Relaxed surfaces of Ni7Ir3 (C2/m)

Miller indices refer to the conventional cell with roughly a = 13.1 Å, b = 3.6 Å, c = 5.2 Å, beta = 101.9°. A slab's termination, or an adsorbate's site, needn't be the most stable one. Unless it was free, the lattice is the bulk crystal's, which may come from another functional.

A (11-2) slab (15 Ir and 35 Ni atoms, net moment 42.5 μB), relaxed in r2SCAN:
50
Lattice="6.755 0 0 2.8849 8.3918 0 0 0 22.7407" pbc="T T F"
Ni 1.435 0.286 7.223
Ni 5.791 1.112 7.233
Ir 3.372 1.965 7.23
Ni 0.97 2.814 7.236
Ir 5.319 3.649 7.187
Ni 2.852 4.5 7.237
Ni 7.27 5.302 7.219
Ni 4.808 6.181 7.209
Ir 9.148 7.006 7.238
Ni 6.743 7.865 7.234
Ir 0.5 1.397 9.241
Ir 6.293 6.465 9.225
Ni 2.912 0.579 9.271
Ni 4.844 2.231 9.294
Ni 2.404 3.083 9.287
Ni 6.781 3.919 9.299
Ir 4.339 4.746 9.285
Ni 1.936 5.596 9.291
Ni 3.845 7.281 9.307
Ni 8.242 8.102 9.303
Ir 4.382 0.856 11.352
Ni 1.939 1.677 11.367
Ni 6.334 2.501 11.367
Ni 3.885 3.366 11.361
Ir 1.473 4.19 11.37
Ni 5.817 5.014 11.38
Ni 3.367 5.879 11.374
Ni 7.763 6.703 11.374
Ir 5.32 7.524 11.389
Ni 2.916 8.386 11.37
Ni 1.46 0.278 13.437
Ni 5.856 1.099 13.434
Ni 1.01 2.784 13.449
Ni 2.921 4.462 13.442
Ni 4.857 6.149 13.446
Ir 3.409 1.915 13.515
Ir 5.362 3.634 13.455
Ni 7.298 5.297 13.453
Ir 2.447 6.983 13.499
Ni 6.79 7.801 13.47
Ni 2.958 0.515 15.507
Ir 0.554 1.374 15.502
Ni 4.894 2.199 15.532
Ni 2.432 3.078 15.521
Ni 6.85 3.881 15.503
Ni 1.977 5.566 15.505
Ir 6.329 6.415 15.51
Ni 3.911 7.268 15.508
Ni 8.267 8.094 15.517
Ir 4.382 4.731 15.554

A (11-2) slab with CO added as an adsorbate (1 C, 15 Ir, 35 Ni and 1 O atoms, net moment 42.2 μB), relaxed in r2SCAN with the first 30 atoms held:
52
Lattice="6.755 0 0 2.8849 8.3918 0 0 0 22.7407" pbc="T T F"
Ir 5.319 3.649 5.937
Ni 1.435 0.286 5.973
Ni 5.791 1.112 5.983
Ir 3.372 1.965 5.98
Ni 0.97 2.814 5.986
Ni 2.852 4.5 5.987
Ni 7.27 5.302 5.969
Ni 4.808 6.181 5.959
Ir 9.148 7.006 5.988
Ni 6.743 7.865 5.984
Ni 2.912 0.579 8.021
Ir 0.5 1.397 7.991
Ni 4.844 2.231 8.044
Ni 2.404 3.083 8.037
Ni 6.781 3.919 8.049
Ir 4.339 4.746 8.035
Ni 1.936 5.596 8.041
Ir 6.293 6.465 7.975
Ni 3.845 7.281 8.057
Ni 8.242 8.102 8.053
Ir 4.382 0.856 10.102
Ni 1.939 1.677 10.117
Ni 6.334 2.501 10.117
Ni 3.885 3.366 10.111
Ir 1.473 4.19 10.12
Ni 5.817 5.014 10.13
Ni 3.367 5.879 10.124
Ni 7.763 6.703 10.124
Ir 5.32 7.524 10.139
Ni 2.916 8.386 10.12
Ni 1.449 0.291 12.193
Ni 5.874 1.102 12.188
Ni 1.005 2.757 12.198
Ir 5.374 3.619 12.201
Ni 2.915 4.456 12.196
Ni 7.301 5.29 12.201
Ni 4.853 6.151 12.192
Ir 2.448 6.996 12.242
Ni 6.794 7.811 12.218
Ir 3.4 1.913 12.273
Ni 6.853 3.9 14.242
Ni 1.982 5.572 14.245
Ir 6.333 6.409 14.248
Ni 2.972 0.507 14.256
Ni 4.879 2.201 14.28
Ni 2.449 3.101 14.269
Ir 4.383 4.736 14.286
Ni 3.916 7.247 14.251
Ni 8.254 8.082 14.265
Ir 0.549 1.377 14.448
C 0.523 1.375 16.286
O 0.507 1.369 17.436

A (11-2) slab (12 Ir and 28 Ni atoms, net moment 22.9 μB), relaxed in RPBE:
40
Lattice="6.8664 0 0 2.9973 8.483 0 0 0 20.7003" pbc="T T F"
Ni 1.439 0.308 7.201
Ni 5.859 1.145 7.2
Ir 3.412 2.008 7.226
Ni 7.839 2.86 7.212
Ir 5.389 3.699 7.189
Ni 2.915 4.57 7.2
Ni 7.382 5.389 7.193
Ni 4.894 6.258 7.18
Ir 9.321 7.104 7.23
Ni 6.899 7.97 7.224
Ni 2.92 0.613 9.295
Ir 7.337 1.44 9.267
Ni 4.894 2.275 9.32
Ni 2.416 3.153 9.304
Ni 6.88 3.992 9.312
Ir 4.398 4.83 9.29
Ni 8.823 5.68 9.303
Ir 6.395 6.549 9.265
Ni 3.927 7.386 9.302
Ni 8.382 8.23 9.313
Ni 6.841 0.05 11.397
Ir 4.398 0.901 11.41
Ni 1.917 1.738 11.388
Ni 6.381 2.578 11.396
Ni 3.902 3.456 11.38
Ir 8.326 4.29 11.434
Ni 5.877 5.117 11.405
Ni 3.412 5.984 11.387
Ni 7.868 6.827 11.398
Ir 5.399 7.665 11.435
Ni 1.415 0.342 13.507
Ni 5.882 1.16 13.501
Ir 3.408 2.032 13.511
Ni 7.824 2.871 13.489
Ir 5.385 3.723 13.474
Ni 2.938 4.585 13.501
Ni 7.358 5.422 13.499
Ni 4.895 6.244 13.476
Ir 9.339 7.109 13.47
Ni 6.9 7.955 13.52

A (11-2) slab with H added as an adsorbate (1 H, 12 Ir and 28 Ni atoms, net moment 22.6 μB), relaxed in RPBE with the first 20 atoms held:
41
Lattice="6.8664 0 0 2.9973 8.483 0 0 0 20.7003" pbc="T T F"
Ni 5.859 1.145 5.95
Ir 5.389 3.699 5.939
Ni 2.915 4.57 5.95
Ni 7.382 5.389 5.943
Ni 4.894 6.258 5.93
Ni 1.439 0.308 5.951
Ir 3.412 2.008 5.976
Ni 7.839 2.86 5.962
Ir 9.321 7.104 5.98
Ni 6.899 7.97 5.974
Ni 2.92 0.613 8.045
Ir 7.337 1.44 8.017
Ir 4.398 4.83 8.04
Ir 6.395 6.549 8.015
Ni 4.894 2.275 8.07
Ni 2.416 3.153 8.054
Ni 6.88 3.992 8.062
Ni 8.823 5.68 8.053
Ni 3.927 7.386 8.052
Ni 8.382 8.23 8.063
Ni 6.841 0.05 10.146
Ni 1.922 1.739 10.143
Ni 6.383 2.573 10.146
Ni 3.899 3.453 10.127
Ni 3.408 5.982 10.134
Ni 7.864 6.825 10.147
Ir 4.393 0.898 10.155
Ir 8.321 4.283 10.186
Ni 5.875 5.118 10.151
Ir 5.395 7.666 10.186
Ni 5.851 1.156 12.244
Ir 5.379 3.726 12.214
Ni 2.937 4.603 12.245
Ni 7.35 5.426 12.244
Ni 4.893 6.244 12.221
Ir 9.335 7.109 12.215
Ni 1.377 0.328 12.284
Ir 3.419 2.051 12.3
Ni 7.786 2.871 12.273
Ni 6.902 7.939 12.263
H 1.982 1.747 13.251

A (11-2) slab with H added as an adsorbate (1 H, 12 Ir and 28 Ni atoms, net moment 22.3 μB), relaxed in RPBE with the first 20 atoms held:
41
Lattice="6.8664 0 0 2.9973 8.483 0 0 0 20.7003" pbc="T T F"
Ni 5.859 1.145 5.95
Ir 5.389 3.699 5.939
Ni 2.915 4.57 5.95
Ni 7.382 5.389 5.943
Ni 4.894 6.258 5.93
Ni 1.439 0.308 5.951
Ir 3.412 2.008 5.976
Ni 7.839 2.86 5.962
Ir 9.321 7.104 5.98
Ni 6.899 7.97 5.974
Ni 2.92 0.613 8.045
Ir 7.337 1.44 8.017
Ir 4.398 4.83 8.04
Ir 6.395 6.549 8.015
Ni 4.894 2.275 8.07
Ni 2.416 3.153 8.054
Ni 6.88 3.992 8.062
Ni 8.823 5.68 8.053
Ni 3.927 7.386 8.052
Ni 8.382 8.23 8.063
Ni 6.843 0.052 10.14
Ni 1.92 1.742 10.139
Ni 6.381 2.581 10.139
Ni 3.902 3.457 10.127
Ni 3.418 5.984 10.139
Ni 7.866 6.827 10.149
Ir 4.401 0.904 10.154
Ir 8.325 4.294 10.183
Ni 5.874 5.111 10.159
Ir 5.401 7.664 10.187
Ni 5.888 1.173 12.245
Ni 7.833 2.861 12.232
Ni 2.925 4.594 12.243
Ir 9.342 7.125 12.211
Ni 1.417 0.35 12.254
Ir 3.41 2.044 12.257
Ir 5.378 3.719 12.269
Ni 7.373 5.464 12.272
Ni 4.89 6.277 12.251
Ni 6.909 7.985 12.266
H 5.891 5.05 13.252

A (11-2) slab with OH added as an adsorbate (1 H, 12 Ir, 28 Ni and 1 O atoms, net moment 21.7 μB), relaxed in RPBE with the first 20 atoms held:
42
Lattice="6.8664 0 0 2.9973 8.483 0 0 0 20.7003" pbc="T T F"
Ni 5.859 1.145 5.95
Ir 5.389 3.699 5.939
Ni 2.915 4.57 5.95
Ni 7.382 5.389 5.943
Ni 4.894 6.258 5.93
Ni 1.439 0.308 5.951
Ir 3.412 2.008 5.976
Ni 7.839 2.86 5.962
Ir 9.321 7.104 5.98
Ni 6.899 7.97 5.974
Ni 2.92 0.613 8.045
Ir 7.337 1.44 8.017
Ir 4.398 4.83 8.04
Ir 6.395 6.549 8.015
Ni 4.894 2.275 8.07
Ni 2.416 3.153 8.054
Ni 6.88 3.992 8.062
Ni 8.823 5.68 8.053
Ni 3.927 7.386 8.052
Ni 8.382 8.23 8.063
Ni 6.836 0.049 10.145
Ni 1.916 1.742 10.141
Ni 6.374 2.582 10.144
Ni 3.892 3.458 10.113
Ni 5.871 5.134 10.138
Ni 3.405 5.985 10.125
Ni 7.855 6.827 10.134
Ir 4.417 0.9 10.191
Ir 8.308 4.273 10.217
Ir 5.385 7.692 10.206
Ir 3.421 2.071 12.245
Ir 5.354 3.778 12.191
Ni 4.881 6.252 12.226
Ir 9.304 7.071 12.193
Ni 1.449 0.277 12.31
Ni 5.815 1.144 12.299
Ni 7.834 2.945 12.297
Ni 2.936 4.602 12.258
Ni 7.327 5.445 12.251
Ni 6.888 7.944 12.276
O 7.322 1.484 13.573
H 7.297 1.487 14.542

A (11-2) slab with OH added as an adsorbate (1 H, 12 Ir, 28 Ni and 1 O atoms, net moment 21.6 μB), relaxed in RPBE with the first 20 atoms held:
42
Lattice="6.8664 0 0 2.9973 8.483 0 0 0 20.7003" pbc="T T F"
Ni 5.859 1.145 5.95
Ir 5.389 3.699 5.939
Ni 2.915 4.57 5.95
Ni 7.382 5.389 5.943
Ni 4.894 6.258 5.93
Ni 1.439 0.308 5.951
Ir 3.412 2.008 5.976
Ni 7.839 2.86 5.962
Ir 9.321 7.104 5.98
Ni 6.899 7.97 5.974
Ni 2.92 0.613 8.045
Ir 7.337 1.44 8.017
Ir 4.398 4.83 8.04
Ir 6.395 6.549 8.015
Ni 4.894 2.275 8.07
Ni 2.416 3.153 8.054
Ni 6.88 3.992 8.062
Ni 8.823 5.68 8.053
Ni 3.927 7.386 8.052
Ni 8.382 8.23 8.063
Ni 6.842 0.052 10.139
Ir 4.41 0.897 10.145
Ni 1.931 1.741 10.113
Ni 3.929 3.457 10.145
Ni 3.409 5.987 10.125
Ni 6.374 2.593 10.158
Ir 8.324 4.294 10.18
Ni 5.878 5.11 10.177
Ni 7.852 6.808 10.173
Ir 5.402 7.668 10.173
Ni 1.423 0.348 12.243
Ni 5.89 1.16 12.243
Ir 3.425 2.057 12.245
Ni 1.001 2.808 12.174
Ni 2.935 4.608 12.225
Ni 4.843 6.311 12.192
Ir 9.322 7.133 12.21
Ir 5.358 3.736 12.332
Ni 6.891 7.995 12.262
Ni 7.37 5.46 12.358
O 6.385 4.63 13.907
H 6.963 3.974 14.344

A (11-2) slab with OH added as an adsorbate (1 H, 12 Ir, 28 Ni and 1 O atoms, net moment 21.8 μB), relaxed in RPBE with the first 20 atoms held:
42
Lattice="6.8664 0 0 2.9973 8.483 0 0 0 20.7003" pbc="T T F"
Ni 5.859 1.145 5.95
Ir 5.389 3.699 5.939
Ni 2.915 4.57 5.95
Ni 7.382 5.389 5.943
Ni 4.894 6.258 5.93
Ni 1.439 0.308 5.951
Ir 3.412 2.008 5.976
Ni 7.839 2.86 5.962
Ir 9.321 7.104 5.98
Ni 6.899 7.97 5.974
Ni 2.92 0.613 8.045
Ir 7.337 1.44 8.017
Ir 4.398 4.83 8.04
Ir 6.395 6.549 8.015
Ni 4.894 2.275 8.07
Ni 2.416 3.153 8.054
Ni 6.88 3.992 8.062
Ni 8.823 5.68 8.053
Ni 3.927 7.386 8.052
Ni 8.382 8.23 8.063
Ni 6.835 0.058 10.122
Ni 1.912 1.756 10.131
Ni 6.372 2.582 10.137
Ni 3.89 3.452 10.123
Ni 3.405 5.983 10.115
Ni 7.856 6.83 10.149
Ir 4.383 0.879 10.201
Ir 8.299 4.313 10.222
Ni 5.874 5.123 10.154
Ir 5.392 7.673 10.174
Ni 1.409 0.383 12.233
Ni 5.897 1.185 12.248
Ir 5.376 3.716 12.212
Ni 2.943 4.588 12.248
Ni 4.835 6.231 12.169
Ir 9.386 7.147 12.172
Ir 3.394 2.056 12.26
Ni 7.815 2.879 12.252
Ni 7.36 5.429 12.35
Ni 6.901 7.984 12.355
O 6.932 6.669 13.819
H 6.087 6.523 14.285

A (510) slab (15 Ir and 35 Ni atoms, net moment 43.1 μB), relaxed in r2SCAN:
50
Lattice="5.1208 0 0 -1.2414 11.0849 0 0 0 22.7315" pbc="T T F"
Ir 1.294 2.179 7.232
Ni 3.864 2.151 7.233
Ni 0.05 4.388 7.18
Ni 2.574 4.391 7.198
Ni 1.298 6.607 7.218
Ir 3.9 6.621 7.216
Ni 0.075 8.823 7.241
Ir 2.603 8.839 7.22
Ni 1.346 11.074 7.234
Ni 3.877 11.051 7.245
Ir 3.918 3.659 9.228
Ir 0.069 10.328 9.248
Ni 0.029 1.422 9.259
Ni 2.609 1.425 9.271
Ni 1.302 3.659 9.28
Ni 0.064 5.888 9.297
Ir 2.575 5.88 9.285
Ni 1.35 8.126 9.297
Ni 3.902 8.109 9.29
Ni 2.627 10.323 9.295
Ir 2.593 2.937 11.349
Ni 1.368 9.569 11.346
Ni 3.933 9.558 11.337
Ni 1.325 0.702 11.362
Ir 3.925 0.703 11.383
Ni 0.071 2.938 11.369
Ni 1.343 5.167 11.394
Ni 3.908 5.156 11.385
Ir 0.078 7.362 11.366
Ni 2.638 7.362 11.366
Ni 2.649 4.402 13.437
Ni 1.374 6.616 13.441
Ni 3.926 6.599 13.434
Ni 0.092 8.837 13.434
Ir 2.702 8.845 13.446
Ni 1.368 2.218 13.473
Ni 3.909 2.215 13.461
Ir 0.086 4.397 13.483
Ni -1.146 11.066 13.451
Ir 1.358 11.066 13.503
Ir 0.102 1.461 15.5
Ni 2.654 1.489 15.498
Ni 1.399 3.674 15.486
Ni 3.93 3.651 15.498
Ni 0.08 5.902 15.491
Ir 2.673 5.886 15.511
Ir 1.376 8.104 15.516
Ni 3.978 8.118 15.513
Ni 2.702 10.334 15.533
Ni 0.106 10.337 15.551

A (310) slab (24 Ir and 56 Ni atoms, net moment 67.9 μB), relaxed in r2SCAN:
80
Lattice="5.1208 0 0 2.638 16.7751 0 0 0 25.3592" pbc="T T F"
Ni 2.62 16.609 7.337
Ir 5.166 16.699 7.287
Ni 2.597 6.118 7.838
Ni 3.896 14.585 7.814
Ni 6.441 14.6 7.798
Ni 5.123 6.085 7.854
Ir 3.841 4.038 8.306
Ni 1.318 4.052 8.316
Ir 2.601 12.475 8.32
Ni 5.2 12.462 8.35
Ir 5.153 1.915 8.67
Ni 2.536 1.911 8.756
Ir 3.91 10.342 8.857
Ni 6.424 10.323 8.86
Ni 2.592 8.204 9.345
Ni 5.16 8.204 9.304
Ni 3.911 16.519 9.389
Ni 6.481 16.517 9.387
Ir 1.309 6.1 9.896
Ni 3.868 6.055 9.909
Ni 2.63 14.394 9.988
Ir 5.187 14.392 9.964
Ni 2.589 3.904 10.473
Ni 5.147 3.9 10.475
Ni 3.903 12.276 10.515
Ni 6.476 12.291 10.514
Ni 1.311 1.748 10.985
Ir 3.85 1.742 10.95
Ir 2.583 10.123 11.043
Ni 5.19 10.137 11.052
Ni 1.311 7.979 11.59
Ir 3.918 7.963 11.556
Ir 2.688 16.359 11.576
Ni 5.201 16.361 11.573
Ni 2.602 5.824 12.107
Ni 5.169 5.814 12.101
Ni 3.929 14.194 12.171
Ni 6.492 14.199 12.155
Ir 1.316 3.696 12.644
Ni 3.875 3.693 12.645
Ni 2.642 12.076 12.715
Ir 5.202 12.073 12.715
Ni 2.588 1.575 13.188
Ni 5.146 1.57 13.205
Ni 3.916 9.945 13.252
Ni 6.469 9.955 13.258
Ir 2.599 7.807 13.803
Ni 5.206 7.79 13.769
Ni 3.954 16.184 13.786
Ir 6.467 16.186 13.783
Ni 1.327 5.633 14.307
Ir 3.934 5.647 14.316
Ir 2.668 14.027 14.409
Ni 5.206 14.022 14.374
Ni 2.615 3.494 14.844
Ni 5.162 3.479 14.845
Ni 3.929 11.865 14.887
Ni 6.491 11.869 14.884
Ir 1.33 1.377 15.396
Ni 3.887 1.375 15.371
Ni 2.649 9.714 15.45
Ir 5.209 9.669 15.463
Ni 3.925 7.565 16.014
Ni 2.675 16.027 15.973
Ni 5.245 16.025 15.97
Ni 1.357 7.566 16.055
Ir 2.608 5.428 16.503
Ni 5.214 5.446 16.499
Ni 3.981 13.858 16.603
Ir 6.486 13.854 16.689
Ni 1.317 3.307 17.01
Ir 3.917 3.295 17.04
Ni 5.199 11.717 17.043
Ir 2.677 11.731 17.054
Ni 2.621 1.184 17.545
Ni 3.921 9.652 17.521
Ni 6.515 9.684 17.505
Ni 5.197 1.17 17.561
Ni 6.536 15.935 18.022
Ir 3.989 15.846 18.072

A (100) slab (6 Ir and 14 Ni atoms, net moment 17.4 μB), relaxed in r2SCAN with the first 8 atoms held:
20
Lattice="3.6237 0 0 0 5.1208 0 0 0 25.8102" pbc="T T F"
Ni 1.812 1.322 10.963
Ir 1.812 3.929 10.966
Ni 0 0.075 12.262
Ir 0 2.588 12.26
Ni 1.812 3.906 13.548
Ni 1.812 1.35 13.565
Ir 0 0.078 14.807
Ni 0 2.638 14.807
Ni 0 0.024 7.301
Ni 0 2.641 7.296
Ir 1.812 1.339 8.32
Ni 1.812 3.894 8.432
Ni 0 0.064 9.676
Ni 0 2.614 9.703
Ni 1.812 1.371 16.044
Ni 1.812 3.915 16.046
Ni 0 0.074 17.356
Ir 0 2.681 17.444
Ni 1.812 3.978 18.494
Ir 1.812 1.335 18.556
